Relaxed surfaces of IrAsS (P213)

Miller indices refer to the conventional cell with roughly a = 5.8 Å. A slab's termination, or an adsorbate's site, needn't be the most stable one. Unless it was free, the lattice is the bulk crystal's, which may come from another functional.

A (100) slab with H added as an adsorbate (8 As, 1 H, 8 Ir and 8 S atoms, net moment 1 μB), relaxed in r2SCAN with the first 16 atoms held:
25
Lattice="5.8107 0 0 0 5.8107 0 0 0 24.3951" pbc="T T F"
As 0.76 5.062 5.902
S 2.276 2.202 5.984
Ir 2.914 0.056 6.678
Ir 0.119 2.926 6.768
S 5.188 0.656 7.181
As 3.619 3.596 7.239
As 2.227 0.689 8.833
S 0.659 3.572 8.828
Ir 2.9 2.932 9.505
Ir 5.795 5.792 9.467
S 3.571 5.154 10.146
As 5.135 2.226 10.176
S 2.24 2.249 11.749
As 0.676 5.132 11.72
Ir 2.911 0.027 12.39
Ir 0.015 2.886 12.428
S 5.144 0.64 13.037
As 3.595 3.606 13.045
As 2.257 0.668 14.706
S 0.683 3.575 14.692
Ir 2.938 2.979 15.232
Ir 0.003 5.782 15.299
As 5.087 2.147 15.868
S 3.598 5.115 15.971
H 0.501 5.411 16.761

A (100) slab with H added as an adsorbate (8 As, 1 H, 8 Ir and 8 S atoms, net moment 1 μB), relaxed in r2SCAN with the first 16 atoms held:
25
Lattice="5.8107 0 0 0 5.8107 0 0 0 24.3951" pbc="T T F"
As 0.76 5.062 5.902
S 2.276 2.202 5.984
Ir 2.914 0.056 6.678
Ir 0.119 2.926 6.768
S 5.188 0.656 7.181
As 3.619 3.596 7.239
As 2.227 0.689 8.833
S 0.659 3.572 8.828
Ir 2.9 2.932 9.505
Ir 5.795 5.792 9.467
S 3.571 5.154 10.146
As 5.135 2.226 10.176
S 2.24 2.249 11.749
As 0.676 5.132 11.72
Ir 2.911 0.027 12.39
Ir 0.015 2.886 12.428
S 5.146 0.65 13.039
As 3.593 3.604 13.044
As 2.242 0.667 14.704
S 0.693 3.589 14.692
Ir 2.924 2.971 15.23
Ir 5.792 5.769 15.229
As 5.113 2.153 15.863
S 3.613 5.096 15.959
H 5.514 2.623 17.251

A (100) slab (8 As, 8 Ir and 8 S atoms), relaxed in HSE06+D4 with the first 16 atoms held:
24
Lattice="5.8107 0 0 0 5.8107 0 0 0 24.3951" pbc="T T F"
As 0.76 5.062 5.902
S 2.276 2.202 5.984
Ir 2.914 0.056 6.678
Ir 0.119 2.926 6.768
S 5.188 0.656 7.181
As 3.619 3.596 7.239
As 2.227 0.689 8.833
S 0.659 3.572 8.828
Ir 2.9 2.932 9.505
Ir 5.795 5.792 9.467
S 3.571 5.154 10.146
As 5.135 2.226 10.176
S 2.24 2.249 11.749
As 0.676 5.132 11.72
Ir 2.911 0.027 12.39
Ir 0.015 2.886 12.428
S 5.148 0.664 13.029
As 3.582 3.593 13.028
As 2.18 0.68 14.611
S 0.614 3.545 14.665
Ir 5.683 0 15.071
Ir 2.88 2.952 15.162
S 3.528 5.098 15.826
As 5.035 2.144 15.907

A (100) slab with H added as an adsorbate (8 As, 1 H, 8 Ir and 8 S atoms, net moment 1 μB), relaxed in HSE06+D4 with the first 16 atoms held:
25
Lattice="5.8107 0 0 0 5.8107 0 0 0 24.3951" pbc="T T F"
As 0.76 5.062 5.902
S 2.276 2.202 5.984
Ir 2.914 0.056 6.678
Ir 0.119 2.926 6.768
S 5.188 0.656 7.181
As 3.619 3.596 7.239
As 2.227 0.689 8.833
S 0.659 3.572 8.828
Ir 2.9 2.932 9.505
Ir 5.795 5.792 9.467
S 3.571 5.154 10.146
As 5.135 2.226 10.176
S 2.24 2.249 11.749
As 0.676 5.132 11.72
Ir 2.911 0.027 12.39
Ir 0.015 2.886 12.428
S 5.138 0.641 12.998
As 3.594 3.607 13.012
S 0.681 3.574 14.648
As 2.248 0.66 14.659
Ir 2.923 2.972 15.177
Ir 5.806 5.771 15.225
As 5.079 2.139 15.767
S 3.598 5.108 15.889
H 0.49 5.408 16.689
